Relaxed structures from a DFT study of Ca-Si divacancy in CaSi2 (R-3m)

They can include metastable forms and reference structures, such as a clean host or a free molecule. Learned potentials proposed many of the starting structures, and made any amorphous part.

A periodic cell (Ca31Si63), relaxed in r2SCAN:
94
Lattice="0 -8.9353 10.1064 -7.7382 -4.4676 -10.1064 7.7382 -4.4676 -10.1064" pbc="T T T"
Ca 0.015 -8.925 -17.848
Si 0.006 -11.161 -15.67
Si -1.928 -7.808 -15.629
Si 1.935 -7.82 -15.633
Si -0.004 -8.945 -14.697
Ca 1.935 -7.836 -12.551
Ca 0.05 -11.265 -12.546
Ca -1.954 -7.809 -12.522
Si 0.022 -13.475 -10.478
Si -1.917 -10.079 -10.522
Si 1.935 -10.065 -10.521
Si -3.901 -6.701 -10.473
Si 0.005 -6.705 -10.523
Si 3.866 -6.705 -10.523
Si -5.803 -5.364 -9.967
Si 0.13 -15.73 -9.824
Si -1.907 -12.294 -9.698
Si 1.935 -12.302 -9.713
Si -3.84 -8.947 -9.729
Si 0.002 -8.942 -9.708
Si 3.868 -8.942 -9.708
Si -1.935 -5.583 -9.726
Si 1.935 -5.583 -9.701
Si 5.805 -5.583 -9.726
Ca -5.803 -7.746 -7.786
Ca -1.895 -14.549 -7.734
Ca 1.935 -14.537 -7.713
Ca -3.881 -11.161 -7.666
Ca 0.007 -11.182 -7.673
Ca 3.864 -11.183 -7.673
Ca -1.933 -7.815 -7.692
Ca 1.935 -7.822 -7.672
Ca 5.803 -7.815 -7.692
Ca -3.883 -4.457 -7.742
Ca -0.008 -4.457 -7.674
Ca 3.878 -4.457 -7.674
Si -3.874 -6.692 -5.564
Si -3.858 -13.398 -5.536
Si -0.005 -13.41 -5.515
Si 3.875 -13.411 -5.515
Si -1.94 -10.06 -5.539
Si 1.935 -10.058 -5.52
Si 5.81 -10.06 -5.539
Si -5.803 -10.043 -5.48
Si 0 -6.698 -5.528
Si 3.87 -6.697 -5.528
Si -1.94 -3.34 -5.523
Si 1.935 -3.332 -5.513
Si -1.953 -14.511 -4.567
Si 1.935 -14.521 -4.574
Si -3.872 -11.174 -4.579
Si -0.01 -11.165 -4.577
Si 3.881 -11.165 -4.578
Si -5.803 -7.807 -4.623
Si -1.946 -7.821 -4.603
Si 1.935 -7.819 -4.58
Si 5.816 -7.821 -4.603
Si -3.864 -4.477 -4.591
Si 0 -4.46 -4.58
Si 3.87 -4.46 -4.58
Ca -0.039 -13.385 -2.409
Ca 3.909 -13.386 -2.409
Ca -2.028 -10.073 -2.42
Ca 1.935 -10.053 -2.433
Ca 5.898 -10.073 -2.42
Ca -3.918 -6.797 -2.44
Ca -0.011 -6.703 -2.443
Ca 3.881 -6.702 -2.443
Ca -1.914 -3.342 -2.416
Ca 1.935 -3.287 -2.415
Ca -3.951 -13.289 -2.318
Si 1.935 -12.29 -0.42
Si -3.889 -9.007 -0.371
Si -0.013 -8.934 -0.4
Si 3.884 -8.934 -0.4
Si -1.951 -5.611 -0.416
Si 1.935 -5.577 -0.412
Si 0.034 -2.233 -0.367
Si -1.952 -12.237 -0.314
Si 5.822 -12.237 -0.315
Si -3.998 -11.261 0.283
Si 0.032 -11.174 0.395
Si 3.838 -11.174 0.395
Si -1.96 -7.826 0.408
Si 1.935 -7.812 0.397
Si -0.028 -4.479 0.377
Ca -1.973 -10.082 2.372
Ca 1.935 -10.04 2.444
Ca 0.014 -6.693 2.44
Si -0.01 -8.93 4.57
Si -1.914 -10.043 5.539
Si 1.935 -10.018 5.53
Si 0.004 -6.706 5.528
Ca 0.083 -8.821 7.788

A periodic cell (Ca31Si63), relaxed in r2SCAN:
94
Lattice="0 -8.9353 10.1064 -7.7382 -4.4676 -10.1064 7.7382 -4.4676 -10.1064" pbc="T T T"
Ca -0.02 -8.922 -17.85
Si -0.005 -11.165 -15.659
Si -1.933 -7.818 -15.643
Si 1.928 -7.816 -15.63
Si -0.005 -8.946 -14.697
Ca -1.937 -7.821 -12.555
Ca 0.041 -11.264 -12.536
Ca 1.954 -7.821 -12.524
Si 0.063 -13.461 -10.472
Si -1.923 -10.067 -10.527
Si 1.934 -10.063 -10.507
Si -3.875 -6.685 -10.527
Si -0.001 -6.703 -10.527
Si 3.907 -6.716 -10.461
Si 5.802 -5.376 -9.961
Si -0.161 -15.731 -9.889
Si -1.912 -12.303 -9.715
Si 1.94 -12.276 -9.697
Si 3.853 -8.953 -9.708
Si -3.863 -8.933 -9.72
Si 0.002 -8.938 -9.706
Si -5.807 -5.557 -9.715
Si -1.934 -5.583 -9.706
Si 1.938 -5.584 -9.728
Ca 5.802 -7.74 -7.775
Ca 3.892 -4.455 -7.754
Ca 1.873 -14.557 -7.747
Ca -1.932 -14.544 -7.744
Ca -3.883 -11.168 -7.675
Ca 0.007 -11.18 -7.676
Ca 3.873 -11.176 -7.658
Ca -5.809 -7.831 -7.675
Ca -1.93 -7.817 -7.682
Ca 1.944 -7.819 -7.678
Ca -3.874 -4.457 -7.676
Ca 0.005 -4.46 -7.678
Si -3.867 -13.41 -5.552
Si 0 -13.411 -5.523
Si 3.863 -13.408 -5.517
Si -1.933 -10.059 -5.546
Si 1.944 -10.06 -5.514
Si 5.806 -10.048 -5.54
Si -3.873 -6.698 -5.546
Si 0.004 -6.7 -5.529
Si 3.879 -6.698 -5.538
Si -1.936 -3.339 -5.514
Si 1.943 -3.344 -5.538
Si -5.818 -10.061 -5.435
Si -1.945 -14.52 -4.591
Si 1.94 -14.518 -4.57
Si -3.862 -11.18 -4.592
Si -0.001 -11.166 -4.582
Si 3.891 -11.171 -4.569
Si -5.809 -7.807 -4.592
Si -1.939 -7.822 -4.599
Si 1.942 -7.82 -4.585
Si 5.81 -7.828 -4.598
Si -3.866 -4.472 -4.583
Si 0.004 -4.461 -4.585
Si 3.87 -4.468 -4.594
Ca 0.009 -13.386 -2.417
Ca -3.93 -13.321 -2.429
Ca -2.008 -10.059 -2.448
Ca 1.972 -10.071 -2.408
Ca -3.911 -6.763 -2.449
Ca -0.005 -6.705 -2.444
Ca 3.882 -6.729 -2.427
Ca -1.931 -3.31 -2.408
Ca 1.918 -3.327 -2.427
Ca 3.899 -13.387 -2.333
Ca 5.866 -10.079 -2.338
Si -1.942 -12.283 -0.401
Si -5.82 -12.203 -0.366
Si 1.943 -12.247 -0.354
Si 3.856 -8.962 -0.351
Si -3.887 -8.946 -0.415
Si -0.016 -8.934 -0.401
Si -1.941 -5.599 -0.401
Si 1.937 -5.584 -0.416
Si -0.029 -2.232 -0.352
Si 4.051 -11.276 0.145
Si -3.855 -11.171 0.409
Si -0.022 -11.175 0.398
Si -1.944 -7.824 0.446
Si 1.932 -7.802 0.389
Si 0.013 -4.478 0.389
Ca 2.003 -10.094 2.331
Ca -1.937 -10.047 2.448
Ca 0.009 -6.697 2.458
Si 0.006 -8.936 4.566
Si -1.924 -10.033 5.537
Si 1.93 -10.043 5.509
Si -0.027 -6.718 5.551
Ca 0.009 -8.868 7.769

A periodic cell (Ca31Si63), relaxed in r2SCAN:
94
Lattice="0 -8.9353 10.1064 -7.7382 -4.4676 -10.1064 7.7382 -4.4676 -10.1064" pbc="T T T"
Ca -0.02 -8.947 -17.86
Si -1.93 -7.814 -15.671
Si 1.927 -7.81 -15.664
Si -0.008 -11.164 -15.577
Si 0.001 -8.923 -14.718
Ca -1.893 -7.881 -12.572
Ca 1.912 -7.868 -12.544
Si -1.898 -10.069 -10.557
Si 1.896 -10.074 -10.542
Si -3.855 -6.722 -10.527
Si 0 -6.712 -10.517
Si 3.896 -6.742 -10.461
Si 0.029 -13.417 -10.423
Si 5.795 -5.398 -9.972
Si -0.157 -15.727 -9.909
Si -1.931 -12.284 -9.717
Si 1.937 -12.266 -9.693
Si 3.828 -8.97 -9.685
Si -3.846 -8.949 -9.682
Si -0.001 -8.942 -9.69
Si -5.799 -5.584 -9.745
Si -1.932 -5.586 -9.708
Si 1.94 -5.585 -9.735
Ca 1.876 -14.552 -7.759
Ca 5.811 -7.744 -7.765
Ca 3.89 -4.454 -7.768
Ca -1.93 -14.534 -7.749
Ca -3.867 -11.177 -7.673
Ca 0.003 -11.176 -7.668
Ca 3.875 -11.177 -7.657
Ca -5.821 -7.811 -7.674
Ca -1.931 -7.821 -7.671
Ca 1.935 -7.82 -7.679
Ca -3.871 -4.463 -7.687
Ca 0.009 -4.466 -7.679
Si 3.878 -6.7 -5.557
Si -3.868 -13.409 -5.53
Si 0.003 -13.412 -5.526
Si 3.862 -13.406 -5.524
Si -5.811 -10.053 -5.527
Si -1.935 -10.055 -5.516
Si 1.947 -10.057 -5.508
Si 5.803 -10.037 -5.545
Si -3.874 -6.704 -5.543
Si 0.003 -6.702 -5.524
Si -1.933 -3.34 -5.518
Si 1.943 -3.342 -5.539
Si -1.937 -14.529 -4.595
Si 1.946 -14.526 -4.583
Si -3.883 -11.171 -4.579
Si 0.006 -11.174 -4.574
Si 3.899 -11.177 -4.569
Si -5.809 -7.82 -4.583
Si -1.941 -7.81 -4.581
Si 1.948 -7.81 -4.586
Si 5.799 -7.822 -4.592
Si -3.876 -4.464 -4.601
Si 0.005 -4.462 -4.585
Si 3.877 -4.469 -4.617
Ca -3.89 -13.396 -2.419
Ca 0.026 -13.407 -2.42
Ca 1.986 -10.067 -2.41
Ca -5.872 -9.997 -2.411
Ca -1.943 -10.049 -2.436
Ca 5.837 -9.979 -2.352
Ca -3.949 -6.703 -2.448
Ca 0.004 -6.696 -2.436
Ca 3.942 -6.722 -2.436
Ca -1.942 -3.314 -2.416
Ca 1.928 -3.343 -2.429
Ca 3.895 -13.394 -2.33
Si -1.927 -12.288 -0.414
Si 1.95 -12.245 -0.355
Si -3.869 -8.931 -0.387
Si 0.004 -8.938 -0.404
Si -1.952 -5.585 -0.401
Si 1.957 -5.585 -0.409
Si -0.034 -2.253 -0.362
Si -5.813 -12.233 -0.348
Si 3.848 -8.958 -0.345
Si 4.056 -11.269 0.148
Si -3.841 -11.177 0.397
Si -0.014 -11.177 0.402
Si -1.929 -7.817 0.414
Si 1.934 -7.798 0.4
Si 0.019 -4.489 0.388
Ca 2.007 -10.088 2.342
Ca -1.93 -10.044 2.448
Ca -0.002 -6.708 2.443
Si 0.01 -8.937 4.583
Si -1.933 -10.032 5.538
Si 1.93 -10.047 5.527
Si -0.017 -6.703 5.529
Ca -0.028 -8.91 7.78

A periodic cell (Ca31Si63), relaxed in r2SCAN:
94
Lattice="0 -8.9353 10.1064 -7.7382 -4.4676 -10.1064 7.7382 -4.4676 -10.1064" pbc="T T T"
Ca 0.009 -8.923 -17.774
Si 0.003 -11.171 -15.654
Si -1.932 -7.817 -15.626
Si 1.944 -7.817 -15.612
Si 0 -8.947 -14.686
Ca 0.045 -11.23 -12.55
Ca -1.936 -7.819 -12.538
Ca 1.942 -7.84 -12.525
Si 0.057 -13.413 -10.545
Si -1.925 -10.068 -10.515
Si 1.934 -10.064 -10.464
Si -3.877 -6.686 -10.514
Si 0.002 -6.699 -10.512
Si 3.855 -6.687 -10.508
Si 0.019 -15.626 -9.697
Si -1.886 -12.298 -9.691
Si 1.982 -12.326 -9.734
Si -3.868 -8.935 -9.711
Si -0.006 -8.932 -9.693
Si 3.902 -8.924 -9.748
Si -1.935 -5.59 -9.693
Si 1.934 -5.584 -9.693
Si 5.81 -5.58 -9.711
Si -5.79 -5.537 -9.691
Ca -1.92 -14.517 -7.668
Ca 1.989 -14.488 -7.673
Ca -3.897 -11.179 -7.699
Ca 0.03 -11.179 -7.681
Ca 3.884 -11.171 -7.734
Ca 5.799 -7.853 -7.706
Ca -5.825 -7.838 -7.698
Ca -1.94 -7.821 -7.661
Ca 1.946 -7.833 -7.676
Ca 3.87 -4.466 -7.665
Ca -3.863 -4.435 -7.681
Ca -0.008 -4.449 -7.676
Si 5.795 -10.071 -5.557
Si -3.87 -13.399 -5.547
Si 0.006 -13.394 -5.506
Si 3.882 -13.394 -5.499
Si -5.817 -10.06 -5.493
Si -1.943 -10.06 -5.53
Si 1.932 -10.057 -5.506
Si -3.88 -6.703 -5.53
Si -0.011 -6.708 -5.504
Si 3.862 -6.708 -5.522
Si 1.925 -3.354 -5.522
Si -1.941 -3.349 -5.506
Si -1.944 -14.514 -4.579
Si 1.94 -14.516 -4.561
Si -3.876 -11.169 -4.591
Si -0.017 -11.15 -4.559
Si 3.865 -11.154 -4.563
Si -5.807 -7.824 -4.591
Si -1.955 -7.829 -4.575
Si 1.922 -7.823 -4.564
Si 5.807 -7.83 -4.607
Si -3.862 -4.49 -4.559
Si -0.011 -4.475 -4.564
Si 3.867 -4.468 -4.578
Ca 5.888 -10.057 -2.457
Ca -0.015 -13.384 -2.418
Ca 3.89 -13.39 -2.43
Ca -3.9 -13.334 -2.443
Ca -0.044 -6.726 -2.357
Ca 3.87 -6.711 -2.433
Ca 1.927 -3.344 -2.433
Ca -2.066 -10.035 -2.347
Ca 1.865 -10.009 -2.335
Ca -3.92 -6.821 -2.347
Ca -1.933 -3.431 -2.336
Si -1.946 -12.28 -0.358
Si 1.94 -12.305 -0.402
Si 5.821 -12.276 -0.406
Si -5.784 -12.234 -0.438
Si 3.922 -8.925 -0.403
Si 1.926 -5.589 -0.389
Si 0.035 -2.194 -0.403
Si -0.181 -8.844 -0.176
Si -1.947 -5.785 -0.176
Si -3.565 -8.758 0.035
Si 1.929 -7.87 0.326
Si -0.047 -4.447 0.329
Si 3.876 -11.166 0.396
Si -3.882 -11.107 0.371
Si 0.026 -11.145 0.357
Ca -0.032 -6.72 2.313
Ca -1.93 -10.037 2.372
Ca 1.901 -10.038 2.4
Si -0.021 -8.933 4.55
Si -1.923 -10.062 5.544
Si 1.926 -10.043 5.499
Si -0.009 -6.707 5.494
Ca 0.038 -8.86 7.65

A periodic cell (Ca31Si63), relaxed in r2SCAN:
94
Lattice="0 -8.9353 10.1064 -7.7382 -4.4676 -10.1064 7.7382 -4.4676 -10.1064" pbc="T T T"
Ca -0.001 -8.905 -17.873
Si 0.006 -11.162 -15.648
Si -1.912 -7.806 -15.634
Si 1.917 -7.813 -15.623
Si -0.003 -8.959 -14.676
Ca -1.933 -7.818 -12.547
Ca 1.926 -7.838 -12.545
Ca 0.059 -11.353 -12.444
Si -1.939 -10.056 -10.51
Si 1.949 -10.058 -10.494
Si -3.874 -6.704 -10.511
Si 0.001 -6.702 -10.526
Si 3.863 -6.727 -10.512
Si 0.013 -13.639 -10.213
Si 5.772 -5.562 -9.755
Si -1.883 -12.279 -9.74
Si 1.891 -12.289 -9.736
Si -3.865 -8.933 -9.724
Si 0.002 -8.938 -9.709
Si 3.87 -8.943 -9.702
Si -1.935 -5.583 -9.709
Si 1.935 -5.585 -9.705
Si -5.772 -5.544 -9.74
Ca -1.908 -14.536 -7.767
Ca 1.916 -14.531 -7.736
Ca -3.868 -11.172 -7.689
Ca 0.004 -11.214 -7.689
Ca 3.848 -11.186 -7.679
Ca -5.805 -7.817 -7.689
Ca -1.936 -7.82 -7.68
Ca 1.94 -7.826 -7.664
Ca 5.804 -7.797 -7.692
Ca -0.003 -4.46 -7.664
Ca -3.905 -4.443 -7.689
Ca 3.911 -4.444 -7.692
Si -3.859 -13.402 -5.542
Si -0.003 -13.421 -5.517
Si 3.865 -13.406 -5.504
Si -5.804 -10.053 -5.456
Si -1.934 -10.061 -5.545
Si 1.939 -10.062 -5.515
Si 5.805 -10.058 -5.528
Si -3.876 -6.698 -5.546
Si 0.003 -6.7 -5.524
Si 3.88 -6.702 -5.52
Si -1.94 -3.343 -5.515
Si 1.94 -3.342 -5.52
Si -1.956 -14.512 -4.57
Si 1.941 -14.517 -4.557
Si -3.865 -11.176 -4.587
Si -0.006 -11.171 -4.583
Si 3.885 -11.166 -4.563
Si -5.807 -7.812 -4.587
Si -1.941 -7.823 -4.598
Si 1.94 -7.821 -4.577
Si 5.823 -7.828 -4.582
Si -3.873 -4.473 -4.584
Si 0.001 -4.463 -4.577
Si 3.881 -4.461 -4.588
Ca -0.021 -13.401 -2.438
Ca -2.014 -10.058 -2.441
Ca 1.939 -10.053 -2.423
Ca 5.913 -10.073 -2.354
Ca -3.913 -6.768 -2.441
Ca -0.01 -6.708 -2.439
Ca 3.89 -6.71 -2.432
Ca -1.933 -3.348 -2.423
Ca 1.938 -3.329 -2.433
Ca 3.946 -13.359 -2.335
Ca -3.999 -13.26 -2.337
Si -1.931 -12.272 -0.387
Si 1.91 -12.28 -0.405
Si -3.916 -8.963 -0.409
Si -0.023 -8.936 -0.407
Si 3.887 -8.938 -0.38
Si -1.946 -5.605 -0.407
Si 1.934 -5.585 -0.417
Si 0.007 -2.218 -0.38
Si -6.002 -12.157 -0.106
Si 5.973 -12.189 -0.147
Si -3.893 -11.206 0.369
Si -0.005 -11.166 0.405
Si 3.873 -11.209 0.351
Si -1.961 -7.834 0.43
Si 1.93 -7.824 0.395
Si -0.006 -4.47 0.395
Ca -1.959 -10.064 2.427
Ca 1.954 -10.063 2.414
Ca 0.007 -6.698 2.445
Si -0.004 -8.932 4.578
Si -1.923 -10.041 5.543
Si 1.936 -10.031 5.524
Si -0.006 -6.705 5.532
Ca 0.038 -8.831 7.753

A periodic cell (Ca31Si63), relaxed in r2SCAN:
94
Lattice="0 -8.9353 10.1064 -7.7382 -4.4676 -10.1064 7.7382 -4.4676 -10.1064" pbc="T T T"
Ca 0 -8.929 -17.784
Si 0.002 -11.174 -15.652
Si -1.936 -7.819 -15.63
Si 1.938 -7.819 -15.623
Si -0.002 -8.945 -14.689
Ca 0.037 -11.226 -12.56
Ca -1.937 -7.82 -12.537
Ca 1.933 -7.83 -12.537
Si 0.035 -13.427 -10.571
Si -1.926 -10.068 -10.515
Si 1.931 -10.059 -10.507
Si -3.879 -6.686 -10.515
Si 0 -6.701 -10.514
Si 3.867 -6.697 -10.519
Si 0.01 -15.631 -9.691
Si -1.909 -12.303 -9.692
Si 1.933 -12.293 -9.693
Si -3.869 -8.935 -9.718
Si -0.002 -8.936 -9.7
Si 3.866 -8.934 -9.708
Si -5.806 -5.554 -9.692
Si -1.937 -5.585 -9.7
Si 1.934 -5.585 -9.698
Si 5.808 -5.572 -9.724
Ca -1.929 -14.523 -7.678
Ca 1.942 -14.516 -7.667
Ca -3.859 -11.174 -7.683
Ca 0.003 -11.172 -7.666
Ca 3.86 -11.161 -7.659
Ca -5.803 -7.807 -7.683
Ca -1.94 -7.821 -7.68
Ca 1.932 -7.822 -7.67
Ca 5.789 -7.81 -7.674
Ca -3.871 -4.463 -7.665
Ca -0.004 -4.468 -7.67
Ca 3.87 -4.467 -7.67
Si -3.872 -13.399 -5.546
Si 0.001 -13.399 -5.516
Si 3.882 -13.395 -5.512
Si -1.933 -10.057 -5.537
Si 1.918 -10.058 -5.513
Si -5.717 -10.002 -5.52
Si 5.757 -10.011 -5.534
Si -3.872 -6.697 -5.537
Si -0.005 -6.704 -5.526
Si 3.86 -6.685 -5.524
Si -1.948 -3.362 -5.513
Si 1.944 -3.367 -5.524
Si -1.944 -14.516 -4.583
Si 1.94 -14.517 -4.572
Si -3.881 -11.161 -4.589
Si -0.012 -11.164 -4.566
Si 3.88 -11.145 -4.579
Si -5.803 -7.833 -4.588
Si -1.945 -7.824 -4.589
Si 1.932 -7.819 -4.576
Si 5.792 -7.815 -4.602
Si -3.87 -4.48 -4.565
Si -0.002 -4.469 -4.576
Si 3.87 -4.467 -4.572
Ca -3.9 -13.343 -2.454
Ca 5.838 -10.012 -2.475
Ca -0.011 -13.398 -2.431
Ca 3.883 -13.395 -2.442
Ca -2.008 -10.058 -2.438
Ca 1.929 -10.049 -2.427
Ca -3.911 -6.762 -2.438
Ca -0.012 -6.708 -2.436
Ca 3.874 -6.698 -2.438
Ca -1.935 -3.357 -2.427
Ca 1.939 -3.348 -2.439
Si 5.829 -12.271 -0.451
Si -5.807 -12.243 -0.464
Si -1.943 -12.285 -0.401
Si 1.937 -12.29 -0.413
Si -3.884 -8.944 -0.42
Si -0.022 -8.934 -0.402
Si 3.878 -8.928 -0.41
Si -1.944 -5.604 -0.402
Si 1.929 -5.588 -0.412
Si 0.011 -2.229 -0.411
Si -3.876 -11.166 0.413
Si 0 -11.172 0.398
Si 3.882 -11.171 0.382
Si 1.921 -7.819 0.417
Si -0.007 -4.478 0.417
Si -1.938 -7.82 0.467
Ca -1.932 -10.064 2.448
Ca 1.934 -10.069 2.432
Ca 0.007 -6.697 2.62
Si 0.013 -8.997 4.571
Si -1.908 -10.055 5.527
Si 1.932 -10.064 5.504
Ca 0.052 -8.924 7.63

A periodic cell (Ca31Si63), relaxed in r2SCAN:
94
Lattice="0 -8.9353 10.1064 -7.7382 -4.4676 -10.1064 7.7382 -4.4676 -10.1064" pbc="T T T"
Ca -0.025 -8.898 -17.801
Si -0.024 -11.153 -15.686
Si -1.965 -7.805 -15.623
Si 1.915 -7.805 -15.623
Si -0.025 -8.935 -14.702
Ca -0.024 -11.187 -12.576
Ca -1.966 -7.812 -12.539
Ca 1.916 -7.812 -12.539
Si -0.025 -13.451 -10.698
Si -1.95 -10.062 -10.52
Si 1.901 -10.062 -10.52
Si -3.899 -6.673 -10.521
Si -0.025 -6.693 -10.517
Si 3.85 -6.673 -10.521
Si -0.024 -15.6 -9.693
Si -1.918 -12.312 -9.735
Si 1.868 -12.312 -9.735
Si -3.888 -8.925 -9.733
Si -0.025 -8.931 -9.705
Si 3.839 -8.925 -9.734
Si -1.959 -5.58 -9.691
Si 1.91 -5.58 -9.691
Si -5.838 -5.531 -9.727
Si 5.788 -5.53 -9.728
Ca -1.967 -14.508 -7.67
Ca 1.918 -14.508 -7.67
Ca -3.853 -11.164 -7.695
Ca -0.025 -11.165 -7.668
Ca 3.803 -11.164 -7.696
Ca -5.807 -7.787 -7.704
Ca -1.964 -7.82 -7.671
Ca 1.915 -7.821 -7.671
Ca 5.757 -7.787 -7.704
Ca -3.891 -4.454 -7.661
Ca -0.025 -4.47 -7.654
Ca 3.842 -4.455 -7.661
Si -5.679 -9.96 -5.63
Si 5.626 -9.959 -5.633
Si -3.909 -13.391 -5.515
Si -0.024 -13.386 -5.51
Si 3.86 -13.391 -5.515
Si -1.945 -10.063 -5.522
Si 1.895 -10.063 -5.522
Si -3.895 -6.673 -5.523
Si -0.024 -6.703 -5.52
Si 3.846 -6.673 -5.523
Si -1.963 -3.353 -5.504
Si 1.913 -3.353 -5.505
Si -1.967 -14.502 -4.575
Si 1.917 -14.503 -4.575
Si -3.904 -11.139 -4.599
Si -0.025 -11.15 -4.559
Si 3.854 -11.139 -4.6
Si -5.829 -7.812 -4.629
Si -1.967 -7.822 -4.586
Si 1.918 -7.822 -4.586
Si 5.78 -7.812 -4.629
Si -3.888 -4.46 -4.566
Si -0.025 -4.471 -4.564
Si 3.838 -4.46 -4.566
Ca -3.939 -13.331 -2.454
Ca 3.89 -13.33 -2.454
Ca -0.025 -13.384 -2.429
Ca -2.022 -10.05 -2.432
Ca 1.972 -10.05 -2.432
Ca -3.943 -6.764 -2.444
Ca 3.894 -6.765 -2.444
Ca -0.024 -6.72 -2.435
Ca -1.976 -3.379 -2.416
Ca 1.927 -3.379 -2.416
Si -5.861 -12.206 -0.512
Si 5.812 -12.205 -0.512
Si -1.965 -12.28 -0.397
Si 1.916 -12.281 -0.397
Si -3.913 -8.94 -0.416
Si -0.025 -8.932 -0.385
Si 3.863 -8.94 -0.416
Si -1.97 -5.616 -0.399
Si 1.92 -5.616 -0.4
Si -0.025 -2.29 -0.332
Si -3.909 -11.165 0.404
Si -0.025 -11.166 0.424
Si 3.86 -11.166 0.403
Si -1.961 -7.83 0.47
Si 1.911 -7.83 0.47
Si -0.025 -4.531 0.455
Ca -1.937 -10.039 2.494
Ca 1.887 -10.039 2.494
Ca -0.025 -6.685 2.675
Si -0.025 -8.829 4.787
Si -1.943 -10.065 5.549
Si 1.894 -10.065 5.549
Ca -0.029 -5.862 6.571
Ca -0.024 -9.164 7.77

A periodic cell (Ca31Si63), relaxed in r2SCAN:
94
Lattice="0 -8.9353 10.1064 -7.7382 -4.4676 -10.1064 7.7382 -4.4676 -10.1064" pbc="T T T"
Ca -0.006 -8.937 -17.794
Si -0.007 -11.167 -15.627
Si -1.941 -7.806 -15.649
Si 1.93 -7.806 -15.649
Si -0.006 -8.923 -14.701
Ca -1.941 -7.806 -12.554
Ca 1.929 -7.806 -12.554
Ca -0.007 -11.151 -12.548
Si -0.005 -13.398 -10.54
Si -1.941 -10.037 -10.524
Si 1.929 -10.038 -10.524
Si -3.874 -6.69 -10.524
Si -0.006 -6.688 -10.521
Si 3.862 -6.69 -10.523
Si -0.006 -15.624 -9.697
Si -1.956 -12.276 -9.723
Si 1.945 -12.276 -9.722
Si -3.884 -8.927 -9.722
Si -0.006 -8.922 -9.708
Si 3.872 -8.928 -9.721
Si -5.82 -5.584 -9.723
Si -1.94 -5.572 -9.708
Si 1.928 -5.572 -9.708
Si 5.808 -5.585 -9.722
Ca -1.954 -14.499 -7.687
Ca 1.942 -14.499 -7.687
Ca -3.964 -11.15 -7.665
Ca -0.005 -11.159 -7.688
Ca 3.955 -11.15 -7.663
Ca -5.849 -7.885 -7.665
Ca 5.838 -7.887 -7.663
Ca -1.956 -7.814 -7.692
Ca 1.944 -7.814 -7.691
Ca -3.878 -4.452 -7.688
Ca 3.866 -4.453 -7.688
Ca -0.006 -4.437 -7.691
Si -0.006 -6.689 -5.555
Si -3.885 -13.385 -5.52
Si -0.006 -13.389 -5.543
Si 3.873 -13.384 -5.52
Si -5.787 -10.026 -5.524
Si -1.949 -10.048 -5.542
Si 1.939 -10.048 -5.542
Si 5.786 -10.033 -5.52
Si -3.887 -6.691 -5.542
Si 3.876 -6.692 -5.542
Si -1.943 -3.324 -5.542
Si 1.932 -3.325 -5.542
Si -1.942 -14.506 -4.595
Si 1.929 -14.507 -4.595
Si -3.886 -11.15 -4.562
Si -0.005 -11.156 -4.599
Si 3.876 -11.149 -4.562
Si -5.81 -7.817 -4.562
Si -1.945 -7.808 -4.603
Si 1.933 -7.807 -4.603
Si 5.798 -7.821 -4.562
Si -3.874 -4.454 -4.599
Si 3.863 -4.455 -4.599
Si -0.006 -4.45 -4.603
Ca -1.931 -10.039 -2.451
Ca 1.919 -10.039 -2.451
Ca -3.87 -6.68 -2.451
Ca -0.006 -6.688 -2.458
Ca 3.858 -6.68 -2.451
Ca -1.945 -3.346 -2.451
Ca 1.933 -3.346 -2.451
Ca -3.871 -13.392 -2.441
Ca -0.006 -13.389 -2.448
Ca 3.859 -13.392 -2.441
Ca -5.752 -10.006 -2.447
Ca 5.739 -10.006 -2.443
Si -5.816 -12.268 -0.434
Si -1.939 -12.273 -0.417
Si 1.926 -12.273 -0.417
Si 5.804 -12.269 -0.433
Si -3.847 -8.906 -0.444
Si -0.006 -8.916 -0.435
Si 3.835 -8.906 -0.442
Si -1.935 -5.574 -0.435
Si 1.923 -5.574 -0.435
Si -0.006 -2.253 -0.442
Si -3.869 -11.14 0.384
Si -0.006 -11.146 0.385
Si 3.857 -11.14 0.385
Si -1.907 -7.786 0.418
Si 1.895 -7.786 0.419
Si -0.006 -4.494 0.419
Ca -1.89 -9.963 2.443
Ca 1.878 -9.963 2.443
Si -0.006 -8.937 4.586
Si -1.929 -10.031 5.544
Si 1.916 -10.031 5.544
Ca -0.007 -8.989 7.663
